Relaxed crystal structures

HgAl2Te4 (I-4), relaxed in HSE06:
{"group": "I-4", "cell": {"a": 6.227, "c": 11.862}, "sites": [["Hg", "2a", 0, 0, 0], ["Al", "2b", 0, 0, 0.5], ["Al", "2c", 0, 0.5, 0.25], ["Te", "8g", 0.2719, 0.2579, 0.137]]}

HgZn4Te5 (I-4), relaxed in HSE06:
{"group": "I-4", "cell": {"a": 9.839, "c": 6.23}, "sites": [["Hg", "2a", 0, 0, 0], ["Zn", "8g", 0.1968, 0.4005, -0.0002], ["Te", "2c", 0, 0.5, 0.25], ["Te", "8g", 0.2083, 0.8946, 0.2641]]}

HgBe4Te5 (I-4), relaxed in HSE06:
{"group": "I-4", "cell": {"a": 9.158, "c": 5.824}, "sites": [["Hg", "2a", 0, 0, 0], ["Be", "8g", 0.1935, 0.4007, -0.0022], ["Te", "2c", 0, 0.5, 0.25], ["Te", "8g", 0.2187, 0.8883, 0.2823]]}

Hg3TeI4 (P1), relaxed in HSE06:
{"group": "P1", "cell": {"a": 8.007, "b": 8.071, "c": 6.512, "alpha": 64.18, "beta": 64.9, "gamma": 82.19}, "sites": [["Hg", "1a", 0.2, 0.6, 0.6], ["Hg", "1a", 0.733, 0.449, 0.4446], ["Hg", "1a", 0.4081, 0.2299, 0.2759], ["Te", "1a", 0.4968, 0.5683, 0.2103], ["I", "1a", 0.0691, 0.3244, 0.1059], ["I", "1a", 0.6546, 0.12, 0.8903], ["I", "1a", 0.2453, 0.9107, 0.7017], ["I", "1a", 0.8767, 0.7219, 0.4982]]}

Hg3TeI4 (R3m), relaxed in PBE:
{"group": "R3m", "cell": {"a": 14.747, "c": 8.15}, "sites": [["Hg", "9b", 0.0839, 0.9161, 0], ["Te", "3a", 0, 0, 0.212], ["I", "3a", 0, 0, 0.7119], ["I", "9b", 0.1805, 0.8195, 0.8777]]}

HgTeI6 (P1), relaxed in PBE:
{"group": "P1", "cell": {"a": 7.763, "b": 7.758, "c": 8.052, "alpha": 83.03, "beta": 103.35, "gamma": 60.61}, "sites": [["Te", "1a", 0, 0, 0], ["Hg", "1a", 0.4331, 0.254, 0.2688], ["I", "1a", 0.4288, 0.8962, 0.29], ["I", "1a", 0.6066, 0.0749, 0.8011], ["I", "1a", 0.0907, 0.6037, 0.288], ["I", "1a", 0.9462, 0.3615, 0.8111], ["I", "1a", 0.7968, 0.24, 0.276], ["I", "1a", 0.2268, 0.7422, 0.8133]]}

Hg2TeI2 (Cc), relaxed in HSE06:
{"group": "Cc", "cell": {"a": 13.856, "b": 7.892, "c": 8.69, "beta": 119.94}, "sites": [["Hg", "4a", 0.3333, 0.0012, 0], ["Hg", "4a", 0.6137, 0.0645, -0.0349], ["Te", "4a", 0.4342, 0.1466, 0.3296], ["I", "4a", 0.7637, 0.0963, 0.3352], ["I", "4a", 0.1043, 0.1031, 0.3313]]}

Hg2TeI2 (P21), relaxed in HSE06:
{"group": "P2_1", "cell": {"a": 7.774, "b": 7.729, "c": 7.754, "beta": 117.71}, "sites": [["Hg", "2a", 0.5641, 0, -0.022], ["Hg", "2a", -0.0057, -0.1695, 0.6929], ["Te", "2a", 0.6937, 0.3196, -0.0531], ["I", "2a", 0.0486, 0.3012, 0.68], ["I", "2a", 0.3768, 0.3042, 0.3303]]}

Hg2TeI2 (Cc), relaxed in HSE06:
{"group": "Cc", "cell": {"a": 14.086, "b": 7.793, "c": 7.6, "beta": 92.18}, "sites": [["Hg", "4a", 0.3333, 0.4123, 0], ["Hg", "4a", 0.6696, 0.3203, -0.119], ["Te", "4a", 0.3507, 0.2814, 0.3315], ["I", "4a", 0.6735, 0.3048, 0.3071], ["I", "4a", -0.0096, 0.2984, 0.3169]]}

HgBe3Te4 (I-42m), relaxed in HSE06:
{"group": "I-42m", "cell": {"a": 5.874, "c": 11.632}, "sites": [["Hg", "2a", 0, 0, 0], ["Be", "2b", 0, 0, 0.5], ["Be", "4d", 0, 0.5, 0.25], ["Te", "8i", 0.2752, 0.2752, 0.1351]]}

Hg2TeI2 (Cc), relaxed in HSE06:
{"group": "Cc", "cell": {"a": 7.606, "b": 14.293, "c": 8.051, "beta": 107.64}, "sites": [["Hg", "4a", 0, 0.4549, 0], ["Hg", "4a", 0.0232, 0.7401, 0.1102], ["Te", "4a", 0.3345, 0.0871, 0.1539], ["I", "4a", 0.4032, 0.7681, 0.1844], ["I", "4a", 0.3891, 0.4238, 0.1456]]}
